Relaxed point defects in SrBr2 (P-3m1)

Each is one defect in a periodic cell, named by the atoms that it adds and removes. Nearby atoms may have rearranged, and its site needn't be the most stable one. Unless it was free, the lattice is the bulk crystal's, which may come from another functional.

One Br vacancy (Br77Sr39, charge +1), relaxed in r2SCAN+rVV10:
116
Lattice="11.3482 11.7934 6.151 -11.3482 11.7934 -6.151 -6.8089 11.7934 12.302" pbc="T T T"
Br -9.107 10.465 -4.594
Br -4.701 5.337 -1.637
Br -6.832 9.191 -1.583
Br -9.121 13.127 -1.609
Br -4.546 13.105 -1.577
Br -11.347 16.989 -1.61
Br -6.809 17.035 -1.56
Sr -2.519 4.08 -0.141
Sr -4.588 7.932 0.022
Sr -0.002 7.88 0.007
Sr -6.824 11.811 -0.019
Sr -2.272 11.801 -0.004
Sr -9.074 15.728 0.024
Sr -4.544 15.711 0.01
Sr 0.001 15.714 0.009
Sr -2.302 19.584 0.027
Sr -6.81 19.656 0.005
Br -2.302 6.548 1.554
Br 2.299 6.547 1.559
Br -4.556 10.524 1.575
Br -0.006 10.474 1.57
Br -11.345 14.415 1.581
Br -6.817 14.404 1.573
Br -2.271 14.409 1.571
Br 2.273 14.411 1.576
Br -4.565 18.328 1.59
Br 0 18.341 1.585
Br -13.603 18.353 1.568
Br -9.088 18.353 1.564
Br -6.799 22.282 1.571
Br -2.242 22.258 1.556
Br -2.231 24.918 4.546
Br -2.277 9.163 4.573
Br 2.281 9.165 4.572
Br 6.831 9.184 4.599
Br -9.077 13.109 4.581
Br -4.533 13.1 4.581
Br 0.004 13.101 4.585
Br 4.559 13.12 4.6
Br -11.35 17.04 4.593
Br -6.808 17.04 4.581
Br -2.273 17.034 4.586
Br 2.248 17.038 4.582
Br -13.638 20.981 4.601
Br -9.079 20.97 4.584
Br -4.528 20.964 4.576
Br -0.003 20.974 4.591
Br -6.809 24.904 4.574
Sr 0.002 7.853 6.125
Sr -6.806 11.799 6.138
Sr -2.264 11.785 6.144
Sr 2.268 11.782 6.146
Sr -9.074 15.729 6.14
Sr -4.542 15.72 6.138
Sr -6.805 19.662 6.145
Sr -9.072 23.585 6.148
Sr -4.534 23.591 6.131
Sr -4.539 7.864 6.16
Sr 6.799 11.79 6.164
Sr -0.016 15.717 6.156
Sr 4.461 15.731 6.18
Sr -11.339 19.66 6.152
Sr -2.27 19.65 6.16
Sr 2.264 19.659 6.155
Sr -13.606 23.583 6.169
Sr -0.001 23.581 6.18
Sr -6.792 27.514 6.155
Sr -2.271 27.52 6.179
Br -4.542 10.501 7.736
Br 0.004 10.465 7.709
Br -6.808 14.415 7.729
Br -2.29 14.401 7.737
Br 2.241 14.39 7.738
Br 6.807 14.448 7.709
Br -9.064 18.342 7.735
Br -4.552 18.331 7.735
Br 0.01 18.344 7.713
Br 4.537 18.351 7.733
Br -11.351 22.285 7.725
Br -6.799 22.284 7.712
Br -2.283 22.281 7.72
Br 2.283 22.284 7.72
Br -13.611 26.244 7.713
Br -9.047 26.191 7.74
Br -4.531 26.191 7.722
Br 2.292 17.043 10.733
Br 6.823 17.034 10.739
Br -2.105 17.13 10.664
Br -9.086 20.947 10.744
Br -4.534 20.945 10.749
Br 0.023 20.986 10.735
Br 4.542 20.968 10.739
Br -6.811 24.894 10.738
Br -2.267 24.892 10.742
Br -9.085 28.805 10.733
Br -4.532 28.803 10.733
Br -6.813 32.573 10.658
Br -0.02 13.12 10.752
Br -4.654 13.177 10.88
Br -6.807 16.902 10.876
Sr -4.287 15.874 12.165
Sr -6.809 35.093 12.154
Sr 0.081 15.733 12.331
Sr -2.223 19.724 12.328
Sr 2.281 19.663 12.313
Sr -4.545 23.594 12.303
Sr 0.009 23.603 12.306
Sr -2.26 27.504 12.312
Sr -4.511 31.381 12.321
Br 4.542 18.333 13.866
Br 0.006 18.352 13.89
Br -2.265 22.313 13.894
Br 2.279 22.297 13.893
Br 0.026 26.211 13.898
Br -2.249 30.131 13.877
Br 2.386 24.969 17.025

One Br vacancy (Br77Sr39, charge -1), relaxed in r2SCAN+rVV10:
116
Lattice="11.3482 11.7934 6.151 -11.3482 11.7934 -6.151 -6.8089 11.7934 12.302" pbc="T T T"
Br -9.052 10.481 -4.548
Br -6.795 9.161 -1.559
Br -9.071 13.093 -1.579
Br -4.537 13.109 -1.564
Br -11.352 17.044 -1.584
Br -6.804 17.041 -1.58
Br -4.45 5.19 -1.513
Sr -4.509 7.82 -0.007
Sr 0.001 7.863 0.026
Sr -6.808 11.786 -0.006
Sr -2.272 11.793 0.008
Sr -9.085 15.721 -0.048
Sr -4.536 15.738 -0.007
Sr -6.808 19.657 -0.001
Sr -2.248 19.708 -0.009
Sr 0.001 0.234 0.142
Sr -2.069 3.818 0.152
Br -11.35 14.416 1.536
Br -2.259 6.581 1.607
Br 2.26 6.579 1.602
Br -4.544 10.471 1.566
Br 0.003 10.515 1.588
Br -6.82 14.423 1.551
Br -2.27 14.424 1.574
Br 2.272 14.423 1.572
Br -13.623 18.331 1.55
Br -9.085 18.329 1.554
Br -4.528 18.354 1.562
Br 0.001 18.352 1.569
Br -6.832 22.264 1.582
Br -2.296 22.277 1.602
Br -2.273 9.181 4.59
Br 2.263 9.177 4.588
Br 6.796 9.171 4.581
Br -9.081 13.104 4.593
Br -4.543 13.103 4.595
Br -0.01 13.102 4.589
Br 4.525 13.095 4.583
Br -11.341 17.033 4.584
Br -6.808 17.033 4.596
Br -2.27 17.03 4.588
Br 2.282 17.028 4.588
Br -13.605 20.959 4.583
Br -9.073 20.959 4.591
Br -4.546 20.96 4.591
Br -0.001 20.955 4.577
Br -6.809 24.893 4.588
Br -2.275 24.888 4.57
Sr -4.542 7.859 6.142
Sr -0.004 7.857 6.142
Sr 4.591 15.719 6.144
Sr -2.268 19.655 6.145
Sr 2.274 19.651 6.147
Sr -4.534 23.587 6.143
Sr 0 23.59 6.115
Sr -6.82 27.52 6.147
Sr -2.267 27.514 6.105
Sr -6.811 11.79 6.17
Sr -2.276 11.793 6.168
Sr 2.268 11.797 6.16
Sr 6.811 11.797 6.172
Sr -9.078 15.723 6.171
Sr -4.538 15.724 6.171
Sr 0.01 15.726 6.153
Sr -11.352 19.655 6.159
Sr -6.807 19.651 6.169
Sr -13.62 23.588 6.176
Sr -9.079 23.588 6.16
Br -4.543 10.465 7.715
Br -0.007 10.474 7.721
Br -6.807 14.411 7.727
Br -2.259 14.421 7.716
Br 2.279 14.424 7.717
Br -9.084 18.346 7.72
Br -4.525 18.35 7.716
Br -0.008 18.346 7.722
Br 4.536 18.344 7.718
Br -11.325 22.261 7.734
Br -6.797 22.277 7.721
Br -2.26 22.278 7.705
Br 2.255 22.278 7.709
Br -9.088 26.218 7.714
Br -4.531 26.216 7.701
Br 6.791 14.391 7.757
Br -13.605 26.187 7.753
Br -4.451 13.054 10.7
Br 0.012 13.094 10.736
Br 2.253 17.03 10.738
Br 6.794 17.037 10.725
Br -6.812 17.139 10.703
Br -9.073 20.982 10.735
Br -4.541 20.984 10.734
Br -0.013 20.962 10.741
Br 4.534 20.968 10.736
Br -6.805 24.903 10.735
Br -2.265 24.906 10.736
Br -9.073 28.848 10.735
Br -4.539 28.848 10.736
Br -2.356 16.988 10.786
Br -6.804 32.859 10.785
Sr -0.055 15.72 12.295
Sr -2.3 19.615 12.295
Sr 2.261 19.65 12.3
Sr -4.534 23.587 12.31
Sr -0.003 23.58 12.314
Sr -6.808 27.531 12.301
Sr -2.273 27.532 12.301
Sr -4.558 31.499 12.298
Sr -4.741 15.611 12.443
Br -0.002 18.346 13.866
Br 4.542 18.351 13.869
Br -2.267 22.262 13.865
Br 2.27 22.264 13.865
Br -0.013 26.213 13.863
Br -2.277 30.143 13.871
Br 2.183 24.853 16.854

One Br vacancy (Br77Sr39, atomic moments summing to 0.2 μB), relaxed in r2SCAN+rVV10:
116
Lattice="11.3482 11.7934 6.151 -11.3482 11.7934 -6.151 -6.8089 11.7934 12.302" pbc="T T T"
Br -9.096 10.512 -4.585
Br -4.497 5.22 -1.551
Br -6.805 9.167 -1.567
Br -9.101 13.113 -1.581
Br -4.544 13.115 -1.569
Br -11.35 17.004 -1.583
Br -6.811 17.036 -1.563
Sr -2.191 3.89 0.004
Sr -4.53 7.854 0.003
Sr -0.001 7.871 0.007
Sr -6.813 11.795 -0.013
Sr -2.275 11.799 0
Sr -9.076 15.724 0.006
Sr -4.537 15.733 0.003
Sr -0.001 15.735 0.006
Sr -6.807 19.656 0.002
Sr -2.263 19.676 0.005
Br -2.256 6.529 1.564
Br 2.255 6.528 1.565
Br -4.546 10.484 1.564
Br -0.005 10.491 1.571
Br -11.347 14.414 1.573
Br -6.81 14.41 1.565
Br -2.27 14.418 1.57
Br 2.268 14.42 1.571
Br -13.613 18.345 1.565
Br -9.085 18.344 1.564
Br -4.535 18.354 1.57
Br 0.001 18.357 1.574
Br -6.812 22.275 1.57
Br -2.249 22.306 1.564
Br -2.276 9.163 4.578
Br 2.273 9.165 4.578
Br 6.808 9.179 4.59
Br -9.082 13.103 4.587
Br -4.541 13.099 4.585
Br 0.001 13.101 4.584
Br 4.542 13.102 4.589
Br -11.348 17.038 4.586
Br -6.807 17.035 4.584
Br -2.264 17.031 4.586
Br 2.283 17.029 4.589
Br -13.618 20.973 4.59
Br -9.077 20.968 4.584
Br -4.529 20.965 4.581
Br 0.005 20.965 4.591
Br -6.805 24.903 4.58
Br -2.244 24.909 4.57
Sr -0.001 7.852 6.133
Sr 2.268 11.788 6.149
Sr -4.532 23.591 6.137
Sr -4.544 7.86 6.154
Sr -6.812 11.79 6.154
Sr -2.268 11.786 6.15
Sr 6.806 11.794 6.159
Sr -9.078 15.726 6.154
Sr -4.536 15.721 6.153
Sr 0.008 15.72 6.153
Sr 4.558 15.721 6.157
Sr 2.276 19.65 6.157
Sr -11.348 19.659 6.152
Sr -6.804 19.659 6.151
Sr -2.264 19.652 6.154
Sr -13.613 23.587 6.161
Sr -9.074 23.588 6.151
Sr 0.002 23.582 6.162
Sr -6.816 27.519 6.155
Sr -2.273 27.517 6.16
Br -4.539 10.478 7.716
Br 0.001 10.466 7.712
Br -6.808 14.413 7.72
Br -2.263 14.41 7.714
Br 2.28 14.407 7.72
Br 6.843 14.417 7.717
Br -4.535 18.345 7.715
Br 0.004 18.34 7.723
Br 4.548 18.341 7.725
Br -9.078 18.35 7.715
Br -11.342 22.278 7.724
Br -6.797 22.284 7.715
Br -2.273 22.279 7.717
Br 2.276 22.278 7.72
Br -13.65 26.212 7.718
Br -9.087 26.207 7.722
Br -4.539 26.203 7.718
Br -4.5 13.088 10.705
Br -0.001 13.104 10.74
Br 2.257 17.031 10.741
Br 6.808 17.031 10.741
Br -6.808 17.08 10.706
Br -9.076 20.971 10.739
Br -4.543 20.97 10.741
Br -0.01 20.962 10.741
Br 4.532 20.962 10.739
Br -6.812 24.906 10.738
Br -2.272 24.903 10.739
Br -9.077 28.844 10.739
Br -4.543 28.842 10.74
Br -6.81 32.808 10.748
Br -2.309 17.014 10.751
Sr -6.808 11.885 12.299
Sr -4.616 15.684 12.305
Sr -0.018 15.723 12.309
Sr -2.282 19.645 12.307
Sr 2.262 19.651 12.308
Sr -4.542 23.593 12.305
Sr -0.005 23.585 12.307
Sr -2.273 27.527 12.305
Sr -4.545 31.468 12.307
Br -0.01 18.342 13.876
Br 4.536 18.344 13.875
Br -2.276 22.272 13.872
Br 2.266 22.273 13.869
Br -0.005 26.211 13.867
Br -2.271 30.149 13.873
Br 2.232 24.882 16.855
